Relaxed structures from a DFT study of N on O's site in a stack of monoclinic HfO2(010) between TiN(001) electrodes

They can include metastable forms and reference structures, such as a clean host or a free molecule. Learned potentials proposed many of the starting structures, and made any amorphous part.

A periodic cell (Hf56N61O111Ti60), relaxed in r2SCAN:
288
Lattice="10.59 0 0 3.6134 10.0883 0 0.1023 0.1834 29.9502" pbc="T T T"
Ti 3.278 1.394 0.028
N 10.049 4.482 0.013
Ti 8.011 4.899 0.027
N 5.945 5.309 0.032
Ti 3.879 5.815 -0.001
N 12.404 6.164 0.032
Ti 6.27 7.41 0.031
Ti 8.634 9.101 0.001
N 6.565 9.484 0.025
N 9.399 0.25 0.074
Ti 7.36 0.672 0.051
N 5.293 1.094 0.073
Ti 9.687 2.368 0.077
Ti 5.689 3.184 0.056
Ti 12.056 4.119 0.068
N 10.696 8.67 0.078
Ti 4.463 9.84 0.077
Ti 12.684 8.256 0.177
N 7.36 0.69 2.146
N 3.249 1.519 2.092
Ti 1.194 1.938 2.104
N 9.728 2.38 2.127
Ti 7.678 2.801 2.138
N 5.622 3.209 2.116
Ti 3.566 3.641 2.08
N 1.507 4.045 2.117
Ti 10.049 4.488 2.123
N 7.989 4.896 2.11
Ti 5.934 5.315 2.114
N 3.879 5.729 2.104
Ti 12.404 6.135 2.148
N 10.355 6.575 2.13
Ti 8.301 6.994 2.13
N 6.253 7.401 2.108
Ti 4.208 7.812 2.115
N 12.719 8.253 2.144
N 8.606 9.089 2.133
Ti 6.566 9.496 2.132
N 4.495 9.923 2.127
Ti 9.411 0.29 2.158
Ti 5.299 1.094 2.159
Ti 10.641 8.671 2.179
N 5.303 1.113 4.245
Ti 3.246 1.533 4.222
N 1.194 1.951 4.208
Ti 9.726 2.38 4.233
N 7.67 2.799 4.242
Ti 5.614 3.225 4.218
N 3.562 3.631 4.216
Ti 1.504 4.062 4.223
N 5.93 5.311 4.239
Ti 3.879 5.728 4.246
Ti 6.241 7.406 4.245
N 4.188 7.83 4.227
N 6.551 9.513 4.243
Ti 4.493 9.931 4.227
N 9.412 0.276 4.253
Ti 7.362 0.698 4.271
N 10.038 4.482 4.251
Ti 7.987 4.899 4.253
N 12.409 6.156 4.26
Ti 10.35 6.576 4.288
N 8.297 6.996 4.25
Ti 12.716 8.26 4.26
N 10.66 8.684 4.276
Ti 8.609 9.087 4.268
Ti 5.301 1.13 6.33
N 3.244 1.533 6.332
Ti 1.2 1.972 6.297
N 9.723 2.387 6.33
Ti 7.652 2.81 6.342
Ti 3.556 3.626 6.335
N 1.507 4.064 6.345
Ti 4.187 7.829 6.334
N 12.722 8.27 6.348
N 4.495 9.944 6.326
Ti 9.421 0.283 6.363
N 7.36 0.707 6.386
N 5.607 3.217 6.378
Ti 10.042 4.491 6.394
N 7.976 4.9 6.367
Ti 5.919 5.304 6.367
N 3.873 5.732 6.353
Ti 12.411 6.166 6.39
N 10.351 6.589 6.378
Ti 8.293 6.995 6.374
N 6.24 7.408 6.352
Ti 10.655 8.69 6.393
N 8.604 9.105 6.371
Ti 6.549 9.513 6.367
N 5.297 1.113 8.448
Ti 3.225 1.564 8.396
N 1.196 1.976 8.367
Ti 9.753 2.373 8.376
Ti 1.543 4.004 8.4
Ti 7.914 4.862 8.421
Ti 3.931 5.726 8.413
Ti 10.31 6.609 8.417
Ti 6.211 7.39 8.426
N 4.186 7.843 8.4
Ti 12.787 8.321 8.391
Ti 8.597 9.144 8.399
Ti 4.498 9.962 8.375
N 9.435 0.312 8.538
Ti 7.334 0.806 8.453
N 7.648 2.813 8.454
Ti 5.568 3.165 8.529
N 3.533 3.628 8.45
N 8.3 7.007 8.54
N 6.547 9.508 8.541
N 10.031 4.496 8.566
N 5.922 5.288 8.594
N 12.426 6.198 8.569
N 10.645 8.712 8.588
O 9.852 2.403 10.448
O 3.103 1.414 10.455
O 6.282 7.42 10.509
O 12.647 8.369 10.526
O 4.472 9.914 10.495
O 7.569 0.632 10.555
O 5.22 3.253 10.564
O 12.115 4.246 10.57
O 7.98 5.052 10.599
O 3.939 5.72 10.591
O 10.358 6.608 10.62
Hf 12.667 6.32 10.745
O 8.575 8.96 10.685
Hf 6.386 9.552 10.747
Hf 10.012 4.32 10.778
Hf 9.613 0.476 10.906
Hf 10.634 8.891 10.861
Hf 5.836 5.009 11.226
Hf 8.167 6.996 11.187
Hf 3.267 3.096 11.438
O 4.335 4.405 12.749
O 6.628 6.352 12.746
O 9.642 1.217 12.795
O 6.909 3.845 12.765
O 9.722 4.226 12.792
O 12.306 6.116 12.771
O 11.332 8.911 12.793
O 6.585 9.182 12.765
O 4.097 1.769 12.909
O 9.113 6.908 12.939
O 1.863 3.266 12.976
O 3.681 8.602 13.106
Hf 5.276 7.723 13.781
Hf 10.723 2.746 13.896
Hf 5.507 2.96 13.87
Hf 8.116 5.187 14.019
Hf 10.945 7.175 13.971
Hf 2.769 4.946 14.216
Hf 12.937 9.82 14.231
Hf 3.868 0.189 14.291
O 5.687 1.129 14.746
O 4.487 6.14 14.808
O 10.899 1.007 14.916
O 9.687 6.079 15.154
O 9.451 3.592 15.312
O 6.815 3.831 15.316
O 11.338 8.694 15.313
O 5.997 8.833 15.289
O 1.467 3.676 15.39
O 4.156 3.688 15.355
N 12.336 6.264 15.426
O 8.587 8.925 15.385
O 7.12 6.329 15.466
O 8.247 1.058 15.623
O 2.91 1.167 15.714
O 3.357 8.777 15.668
Hf 10.119 10.112 16.302
Hf 10.844 5.057 16.432
Hf 5.551 5.167 16.353
Hf 4.763 10.112 16.484
Hf 8.177 2.779 16.763
Hf 7.404 7.908 16.788
Hf 2.875 2.852 16.879
Hf 12.624 7.786 16.87
O 6.427 1.773 17.412
O 1.161 1.784 17.538
O 5.626 6.859 17.472
O 10.93 6.748 17.623
O 4.31 4.235 17.863
O 6.939 4.236 17.917
O 9.57 4.179 17.889
O 11.445 9.243 17.94
O 6.198 9.268 17.921
O 8.83 9.265 17.89
O 1.664 4.225 17.994
O 3.552 9.308 18.057
O 3.815 1.794 18.339
O 9.066 1.764 18.321
O 3.022 6.775 18.302
O 8.272 6.8 18.26
Hf 5.568 2.845 18.944
Hf 10.808 2.841 19.007
Hf 4.73 7.869 19.002
Hf 9.996 7.881 18.988
Hf 8.232 5.064 19.398
Hf 7.445 10.136 19.406
Hf 12.704 10.127 19.42
Hf 2.965 5.078 19.45
O 5.568 1.119 20.085
O 10.796 1.133 20.117
O 4.686 6.139 20.108
O 9.934 6.156 20.134
O 5.984 8.774 20.438
O 1.528 3.705 20.481
O 6.835 3.689 20.451
O 11.271 8.755 20.482
O 4.196 3.7 20.555
O 9.46 3.694 20.552
O 3.342 8.744 20.588
O 8.636 8.764 20.563
O 2.904 1.098 20.909
O 7.295 6.158 20.858
O 12.633 6.167 20.918
O 8.183 1.098 20.971
Hf 5.623 5.086 21.57
Hf 10.891 5.11 21.556
Hf 4.748 10.195 21.564
Hf 10.057 10.175 21.591
Hf 2.906 2.803 22.02
Hf 7.325 7.866 21.967
Hf 12.639 7.902 22.008
Hf 8.233 2.81 22.08
O 1.175 1.816 22.693
O 5.592 6.834 22.695
O 6.467 1.759 22.817
O 10.946 6.79 22.755
O 9.616 4.31 23.03
O 1.759 4.214 23.099
O 4.33 4.242 23.095
O 6.955 4.206 23.092
O 6.144 9.29 23.059
O 8.749 9.316 23.096
O 11.42 9.266 23.114
O 3.462 9.373 23.061
O 8.267 6.829 23.42
O 9.28 1.799 23.542
O 3.75 1.8 23.605
O 2.973 6.929 23.573
Hf 4.726 8.065 24.125
Hf 5.477 2.87 24.248
Hf 10.89 3.006 24.186
Hf 9.955 7.879 24.152
Hf 3 5.174 24.517
Hf 8.181 5.118 24.568
Hf 7.362 10.044 24.602
Hf 12.623 10.077 24.632
O 5.208 1.227 25.527
O 11.867 4.793 25.462
O 4.755 6.543 25.523
O 9.37 3.756 25.628
O 6.794 3.907 25.601
O 9.618 6.325 25.58
O 8.568 8.695 25.6
O 11.154 8.86 25.566
O 5.865 9.045 25.605
O 0.916 1.836 25.651
O 4.135 3.95 25.724
O 3.3 8.839 25.683
O 7.983 1.325 25.768
Hf 10.011 10.134 26.619
Hf 6.026 5.43 26.901
Hf 10.522 4.864 27.018
Hf 7.911 2.856 27.197
Hf 8.487 7.261 27.218
Hf 4.582 8.149 27.167
Hf 1.152 1.831 27.626
O 8.12 5.061 27.738
O 3.176 1.83 27.826
Hf 3.709 3.76 27.763
O 6.436 7.357 27.757
O 9.868 2.801 27.896
O 5.825 3.521 27.899
O 1.63 4.042 27.893
O 4.115 5.939 27.858
O 10.373 6.646 27.936
O 4.492 9.988 27.944
O 8.9 9.154 27.991
O 7.318 1.086 28.062
N 4.27 8.007 29.803
N 1.273 2.078 29.906
N 7.792 2.987 29.917
N 3.676 3.808 29.895
Ti 10.482 6.765 29.938
N 8.407 7.166 29.893

A periodic cell (Hf56N61O111Ti60), relaxed in r2SCAN:
288
Lattice="10.59 0 0 3.6134 10.0883 0 0.1023 0.1834 29.9502" pbc="T T T"
Ti 3.286 1.388 0.028
N 10.056 4.48 -0.001
Ti 8.017 4.898 0.028
N 5.952 5.306 0.023
Ti 3.884 5.811 0.001
N 12.411 6.162 0.023
Ti 6.274 7.408 0.03
Ti 8.641 9.098 0.005
N 6.571 9.481 0.023
N 9.407 0.248 0.069
Ti 7.366 0.667 0.052
N 5.299 1.091 0.071
Ti 9.693 2.364 0.074
Ti 5.696 3.181 0.055
Ti 12.061 4.118 0.065
N 10.702 8.669 0.072
Ti 4.469 9.839 0.075
Ti 12.691 8.254 0.17
N 7.37 0.688 2.145
N 3.259 1.516 2.09
Ti 1.202 1.934 2.1
N 9.739 2.378 2.122
Ti 7.688 2.799 2.133
N 5.633 3.206 2.114
Ti 3.577 3.636 2.071
N 1.518 4.042 2.109
Ti 10.058 4.486 2.114
N 7.999 4.895 2.105
Ti 5.944 5.313 2.113
N 3.889 5.728 2.098
Ti 12.415 6.134 2.147
N 10.364 6.575 2.122
Ti 8.31 6.992 2.128
N 6.263 7.399 2.106
Ti 4.218 7.814 2.103
N 12.729 8.253 2.138
N 8.615 9.088 2.132
Ti 6.574 9.494 2.131
N 4.505 9.923 2.128
Ti 9.422 0.289 2.156
Ti 5.309 1.092 2.158
Ti 10.651 8.672 2.171
N 5.316 1.11 4.243
Ti 3.257 1.533 4.221
N 1.208 1.952 4.208
Ti 9.744 2.377 4.226
N 7.686 2.799 4.236
Ti 5.624 3.224 4.217
N 3.576 3.63 4.21
Ti 1.522 4.056 4.21
N 10.055 4.484 4.242
Ti 8.001 4.902 4.242
N 5.944 5.311 4.236
Ti 3.896 5.724 4.233
N 12.424 6.157 4.242
N 8.312 6.996 4.248
Ti 6.253 7.406 4.244
N 4.202 7.83 4.226
N 6.563 9.51 4.247
Ti 4.505 9.931 4.229
N 9.427 0.276 4.256
Ti 7.377 0.692 4.269
Ti 10.364 6.584 4.27
Ti 12.732 8.267 4.256
N 10.675 8.683 4.274
Ti 8.624 9.085 4.268
Ti 5.316 1.125 6.328
N 3.26 1.531 6.335
Ti 1.215 1.969 6.303
N 9.743 2.394 6.325
Ti 7.676 2.814 6.336
Ti 3.571 3.628 6.331
N 1.529 4.065 6.332
Ti 12.437 6.163 6.344
Ti 4.207 7.825 6.343
N 12.741 8.271 6.347
N 4.509 9.943 6.336
Ti 9.442 0.3 6.373
N 7.377 0.71 6.385
N 5.625 3.215 6.366
Ti 10.063 4.496 6.385
N 7.998 4.904 6.364
Ti 5.945 5.304 6.359
N 3.894 5.729 6.351
N 10.372 6.594 6.369
Ti 8.304 6.997 6.371
N 6.257 7.406 6.358
Ti 10.678 8.689 6.399
N 8.621 9.104 6.374
Ti 6.56 9.51 6.379
Ti 7.35 0.82 8.448
N 5.313 1.111 8.442
Ti 3.241 1.554 8.403
N 1.211 1.978 8.359
Ti 9.782 2.442 8.375
N 7.673 2.824 8.444
N 3.565 3.616 8.445
Ti 1.59 4.065 8.411
Ti 7.956 4.87 8.423
Ti 3.896 5.734 8.429
Ti 10.39 6.597 8.418
Ti 6.222 7.381 8.438
N 4.203 7.83 8.442
Ti 12.804 8.235 8.388
Ti 8.608 9.147 8.406
Ti 4.507 9.953 8.39
N 9.451 0.343 8.53
Ti 5.592 3.152 8.488
N 12.446 6.19 8.482
N 8.316 7.011 8.513
N 10.073 4.524 8.563
N 5.952 5.278 8.584
N 10.675 8.719 8.599
N 6.556 9.507 8.563
O 3.111 1.418 10.469
O 9.834 2.531 10.453
O 1.605 4.124 10.51
O 4.04 5.587 10.544
O 6.322 7.423 10.509
O 12.715 8.467 10.486
O 7.549 0.629 10.573
O 5.261 3.18 10.558
O 8.021 5.039 10.574
O 10.27 6.656 10.589
O 4.465 9.918 10.556
O 8.604 8.975 10.691
Hf 9.596 0.622 10.79
Hf 10.234 4.465 10.755
Hf 10.668 8.84 10.787
Hf 6.392 9.549 10.772
Hf 5.966 4.887 11.163
Hf 8.215 6.989 11.17
Hf 3.267 3.167 11.348
Hf 2.91 6.919 11.433
O 6.77 6.208 12.713
O 4.071 7.779 12.68
O 9.685 1.17 12.781
O 6.949 3.725 12.769
O 9.771 4.273 12.794
O 4.342 4.412 12.768
O 12.31 6.089 12.793
O 11.509 8.853 12.81
O 6.64 9.096 12.799
O 4.089 1.758 12.914
O 1.887 3.272 12.983
O 9.156 6.937 12.956
Hf 10.736 2.766 13.853
Hf 5.478 2.942 13.854
Hf 5.614 7.441 13.878
Hf 8.187 5.102 14.01
Hf 10.925 7.183 13.994
Hf 3.826 0.211 14.277
Hf 2.763 4.896 14.255
Hf 12.677 10.026 14.327
O 5.637 1.131 14.788
O 4.453 6.085 14.896
O 10.746 1.09 14.992
O 9.631 6.099 15.207
O 9.393 3.597 15.275
O 6.795 3.868 15.325
O 7.017 6.412 15.339
O 5.935 8.832 15.314
O 4.127 3.64 15.383
O 1.422 3.672 15.397
N 12.299 6.26 15.422
O 11.202 8.717 15.353
O 3.223 8.805 15.442
O 8.505 8.949 15.423
O 8.119 1.11 15.619
O 2.805 1.174 15.671
Hf 5.506 5.126 16.388
Hf 10.824 5.073 16.442
Hf 4.688 10.1 16.414
Hf 10.003 10.111 16.368
Hf 8.134 2.839 16.796
Hf 12.6 7.81 16.843
Hf 7.348 7.918 16.81
Hf 2.829 2.816 16.894
O 6.399 1.793 17.445
O 5.621 6.83 17.489
O 1.139 1.745 17.553
O 10.94 6.756 17.637
O 4.279 4.216 17.877
O 6.919 4.239 17.931
O 9.538 4.175 17.88
O 3.474 9.25 17.935
O 6.139 9.262 17.93
O 8.775 9.26 17.919
O 11.395 9.254 17.938
O 1.631 4.206 17.991
O 8.262 6.783 18.235
O 3.792 1.766 18.33
O 9.043 1.753 18.287
O 3 6.756 18.26
Hf 5.526 2.838 18.978
Hf 10.782 2.827 19
Hf 4.686 7.865 18.988
Hf 9.968 7.87 18.998
Hf 2.93 5.079 19.446
Hf 8.206 5.068 19.421
Hf 7.391 10.123 19.426
Hf 12.659 10.127 19.414
O 5.517 1.115 20.107
O 10.763 1.109 20.092
O 4.652 6.141 20.101
O 9.904 6.151 20.136
O 5.941 8.766 20.44
O 1.496 3.7 20.473
O 6.803 3.692 20.457
O 9.431 3.685 20.541
O 3.298 8.74 20.541
O 11.236 8.753 20.478
O 4.159 3.702 20.557
O 8.599 8.755 20.564
O 2.863 1.1 20.905
O 8.148 1.099 20.947
O 7.261 6.164 20.854
O 12.602 6.168 20.903
Hf 5.591 5.091 21.579
Hf 10.869 5.098 21.561
Hf 4.715 10.192 21.564
Hf 10.026 10.169 21.601
Hf 2.878 2.8 22.031
Hf 7.295 7.867 21.982
Hf 12.614 7.897 22.008
Hf 8.208 2.804 22.09
O 1.144 1.815 22.683
O 5.565 6.834 22.696
O 10.925 6.788 22.745
O 6.451 1.755 22.819
O 9.592 4.303 23.02
O 3.433 9.359 23.037
O 1.735 4.216 23.093
O 4.305 4.241 23.095
O 6.931 4.207 23.09
O 6.116 9.294 23.059
O 8.721 9.311 23.095
O 11.397 9.264 23.107
O 8.247 6.822 23.414
O 9.26 1.792 23.535
O 3.729 1.797 23.6
O 2.946 6.925 23.569
Hf 4.699 8.069 24.139
Hf 10.87 3.008 24.196
Hf 9.933 7.873 24.155
Hf 5.455 2.872 24.258
Hf 2.985 5.175 24.527
Hf 8.163 5.117 24.577
Hf 7.34 10.042 24.612
Hf 12.603 10.073 24.636
O 5.191 1.223 25.523
O 11.849 4.785 25.456
O 4.73 6.535 25.518
O 0.912 1.832 25.643
O 9.359 3.753 25.622
O 6.783 3.898 25.599
O 9.605 6.323 25.573
O 8.552 8.692 25.596
O 11.137 8.857 25.56
O 5.851 9.039 25.603
O 4.123 3.941 25.717
O 3.289 8.843 25.677
O 7.974 1.322 25.766
Hf 9.999 10.134 26.62
Hf 6.022 5.426 26.904
Hf 10.512 4.856 27.031
Hf 7.904 2.852 27.207
Hf 8.483 7.259 27.225
Hf 4.566 8.132 27.194
Hf 1.154 1.825 27.627
O 8.12 5.058 27.728
O 6.429 7.356 27.749
O 3.178 1.823 27.815
Hf 3.707 3.752 27.771
O 9.868 2.798 27.887
O 5.826 3.515 27.892
O 1.631 4.04 27.883
O 4.114 5.934 27.85
O 10.374 6.646 27.925
O 4.493 9.984 27.937
O 8.897 9.151 27.986
O 7.316 1.078 28.058
N 4.276 8.003 29.78
N 1.279 2.075 29.897
N 7.798 2.984 29.905
N 3.681 3.803 29.892
Ti 10.492 6.764 29.939
N 8.412 7.164 29.882

A periodic cell (Hf56N60O112Ti60), relaxed in r2SCAN:
288
Lattice="10.59 0 0 3.6134 10.0883 0 0.1023 0.1834 29.9502" pbc="T T T"
Ti 3.287 1.387 0.033
Ti 8.019 4.9 0.035
N 5.951 5.306 0.023
Ti 3.883 5.81 0.007
N 12.411 6.163 0.023
Ti 6.272 7.41 0.032
Ti 8.641 9.1 0.013
N 6.571 9.481 0.022
N 9.407 0.25 0.067
Ti 7.365 0.668 0.059
N 5.299 1.093 0.071
Ti 9.693 2.364 0.078
Ti 5.697 3.181 0.06
Ti 12.06 4.121 0.067
N 10.702 8.671 0.07
Ti 4.469 9.84 0.077
Ti 12.691 8.256 0.168
N 7.371 0.691 2.147
N 3.26 1.517 2.093
Ti 1.203 1.936 2.101
N 9.739 2.381 2.122
Ti 7.688 2.802 2.133
N 5.633 3.209 2.118
Ti 3.577 3.638 2.07
N 1.518 4.045 2.111
Ti 10.059 4.489 2.112
N 8 4.897 2.107
Ti 5.945 5.316 2.114
N 3.89 5.729 2.101
Ti 12.416 6.137 2.148
N 10.365 6.578 2.123
Ti 8.311 6.995 2.128
N 6.263 7.401 2.108
Ti 4.218 7.816 2.098
N 12.73 8.256 2.137
N 8.615 9.09 2.134
Ti 6.574 9.496 2.13
N 4.506 9.925 2.128
Ti 9.424 0.291 2.156
Ti 5.309 1.095 2.16
Ti 10.652 8.675 2.171
N 5.317 1.114 4.244
Ti 3.257 1.538 4.223
N 1.208 1.956 4.209
Ti 9.745 2.38 4.224
N 7.687 2.803 4.237
Ti 5.624 3.228 4.221
N 3.576 3.634 4.215
Ti 1.523 4.06 4.211
N 10.056 4.488 4.244
Ti 8.002 4.906 4.244
N 5.945 5.315 4.24
Ti 3.897 5.727 4.235
N 12.425 6.161 4.243
Ti 6.254 7.41 4.248
N 4.203 7.833 4.225
N 6.564 9.514 4.249
Ti 4.505 9.935 4.228
N 9.428 0.28 4.257
Ti 7.378 0.695 4.27
Ti 10.366 6.589 4.269
N 8.313 7 4.25
Ti 12.734 8.271 4.256
N 10.676 8.687 4.277
Ti 8.626 9.089 4.268
Ti 5.317 1.129 6.33
N 3.26 1.537 6.334
Ti 1.215 1.974 6.304
N 9.745 2.399 6.324
Ti 7.678 2.82 6.337
Ti 3.57 3.633 6.34
N 1.53 4.071 6.333
Ti 12.439 6.17 6.346
Ti 4.209 7.83 6.345
N 12.743 8.276 6.347
N 4.511 9.948 6.334
Ti 9.443 0.305 6.377
N 7.378 0.717 6.382
N 5.626 3.221 6.368
Ti 10.066 4.501 6.393
N 7.999 4.911 6.363
Ti 5.945 5.311 6.364
N 3.895 5.734 6.352
N 10.373 6.599 6.368
Ti 8.306 7.003 6.375
N 6.259 7.411 6.358
Ti 10.679 8.695 6.405
N 8.621 9.109 6.371
Ti 6.561 9.514 6.385
Ti 7.351 0.837 8.442
N 5.311 1.119 8.448
Ti 3.241 1.559 8.399
N 1.212 1.986 8.363
Ti 9.786 2.45 8.374
N 7.677 2.833 8.448
Ti 1.59 4.075 8.408
Ti 7.963 4.872 8.418
Ti 3.893 5.743 8.424
Ti 10.396 6.603 8.417
Ti 6.221 7.384 8.433
N 4.207 7.834 8.446
Ti 12.814 8.239 8.387
Ti 8.602 9.161 8.403
Ti 4.509 9.958 8.387
N 9.45 0.348 8.534
Ti 5.593 3.154 8.477
N 3.565 3.62 8.465
N 12.448 6.198 8.491
N 8.322 7.019 8.533
N 10.076 4.532 8.562
N 5.954 5.279 8.615
N 10.677 8.731 8.593
N 6.553 9.511 8.564
O 3.098 1.424 10.478
O 9.85 2.538 10.465
O 1.611 4.17 10.54
O 6.323 7.411 10.517
O 12.714 8.471 10.502
O 7.551 0.651 10.583
O 5.266 3.192 10.584
O 8.033 5.045 10.58
O 4.033 5.59 10.557
O 10.288 6.671 10.618
O 4.464 9.914 10.567
Hf 10.222 4.473 10.725
Hf 10.658 8.861 10.729
O 8.593 8.991 10.696
Hf 6.388 9.549 10.75
Hf 9.597 0.626 10.76
Hf 5.973 4.921 11.11
Hf 8.22 7.004 11.149
Hf 3.274 3.18 11.311
Hf 2.865 6.895 11.425
O 6.764 6.2 12.711
O 4.053 7.738 12.666
O 9.683 1.179 12.784
O 6.959 3.73 12.771
O 9.772 4.288 12.804
O 4.319 4.411 12.794
O 11.485 8.869 12.826
O 6.615 9.09 12.806
O 4.095 1.747 12.909
O 12.306 6.107 12.883
O 1.907 3.276 13.002
O 9.131 6.98 12.969
Hf 10.729 2.77 13.833
Hf 5.486 2.927 13.831
Hf 10.876 7.213 13.945
Hf 5.605 7.44 13.857
Hf 8.168 5.084 13.991
Hf 2.799 4.861 14.23
Hf 3.821 0.205 14.261
Hf 12.673 10.025 14.306
O 5.638 1.121 14.786
O 4.424 6.092 14.922
O 10.743 1.093 14.991
O 9.686 6.071 15.183
O 9.395 3.579 15.287
O 6.793 3.855 15.321
O 7.023 6.4 15.335
O 5.928 8.819 15.316
O 4.129 3.623 15.378
O 1.425 3.74 15.393
O 11.207 8.675 15.369
O 3.214 8.788 15.424
O 8.503 8.936 15.409
O 12.318 6.268 15.454
O 8.114 1.086 15.614
O 2.797 1.174 15.658
Hf 5.512 5.119 16.387
Hf 4.69 10.1 16.4
Hf 9.995 10.098 16.356
Hf 10.787 5.043 16.481
Hf 8.125 2.816 16.792
Hf 7.344 7.912 16.805
Hf 2.834 2.807 16.896
Hf 12.618 7.866 16.876
O 6.395 1.775 17.442
O 1.138 1.746 17.544
O 5.632 6.817 17.496
O 10.957 6.759 17.603
O 4.281 4.208 17.871
O 6.924 4.222 17.928
O 9.542 4.168 17.872
O 3.464 9.238 17.918
O 8.778 9.247 17.91
O 11.408 9.247 17.94
O 6.135 9.258 17.927
O 1.632 4.209 17.981
O 3.004 6.745 18.235
O 8.275 6.766 18.217
O 9.043 1.748 18.288
O 3.791 1.759 18.325
Hf 5.527 2.83 18.982
Hf 10.786 2.815 19.011
Hf 4.691 7.859 18.992
Hf 9.968 7.858 18.997
Hf 2.933 5.074 19.449
Hf 8.198 5.062 19.429
Hf 7.392 10.115 19.43
Hf 12.656 10.132 19.436
O 5.519 1.105 20.102
O 10.769 1.098 20.087
O 4.65 6.138 20.097
O 9.91 6.138 20.119
O 5.942 8.76 20.436
O 1.498 3.694 20.464
O 6.799 3.689 20.455
O 9.429 3.677 20.531
O 3.297 8.735 20.532
O 11.233 8.752 20.471
O 4.159 3.698 20.552
O 8.6 8.742 20.554
O 7.261 6.162 20.847
O 2.867 1.094 20.903
O 8.15 1.098 20.95
O 12.602 6.167 20.892
Hf 5.591 5.087 21.588
Hf 10.873 5.091 21.565
Hf 4.721 10.185 21.577
Hf 10.026 10.163 21.61
Hf 2.881 2.794 22.039
Hf 7.296 7.863 21.989
Hf 12.617 7.892 22.015
Hf 8.209 2.803 22.103
O 1.144 1.813 22.677
O 5.566 6.832 22.692
O 10.923 6.787 22.734
O 6.451 1.753 22.817
O 9.591 4.298 23.009
O 3.434 9.352 23.033
O 1.734 4.215 23.086
O 4.303 4.238 23.092
O 6.93 4.208 23.089
O 6.116 9.29 23.058
O 8.719 9.305 23.088
O 11.399 9.261 23.103
O 8.25 6.814 23.408
O 9.261 1.789 23.534
O 3.729 1.79 23.599
O 2.944 6.918 23.564
Hf 10.87 3.012 24.208
Hf 9.933 7.867 24.16
Hf 4.698 8.065 24.155
Hf 5.451 2.871 24.27
Hf 2.987 5.172 24.539
Hf 8.159 5.118 24.59
Hf 7.337 10.037 24.622
Hf 12.606 10.071 24.647
O 11.844 4.777 25.449
O 5.194 1.217 25.521
O 4.719 6.521 25.513
O 0.908 1.825 25.64
O 9.361 3.753 25.616
O 6.782 3.889 25.6
O 9.605 6.322 25.57
O 8.553 8.687 25.589
O 11.138 8.853 25.557
O 5.852 9.036 25.602
O 4.12 3.925 25.711
O 3.291 8.838 25.677
O 7.982 1.318 25.77
Hf 10.001 10.13 26.625
Hf 6.025 5.424 26.91
Hf 10.509 4.853 27.044
Hf 7.902 2.85 27.221
Hf 8.484 7.26 27.236
Hf 4.554 8.12 27.227
Hf 1.156 1.824 27.635
O 8.122 5.058 27.722
O 6.426 7.355 27.745
O 3.178 1.819 27.807
Hf 3.707 3.748 27.782
O 4.115 5.928 27.845
O 9.869 2.802 27.883
O 5.827 3.517 27.889
O 1.632 4.043 27.878
O 10.375 6.648 27.921
O 4.494 9.984 27.932
O 8.894 9.152 27.982
O 7.313 1.076 28.058
N 4.276 8.003 29.759
N 1.28 2.076 29.893
N 7.799 2.986 29.899
N 3.681 3.802 29.894
N 10.158 4.665 29.944
Ti 10.493 6.767 29.945
N 8.411 7.165 29.876
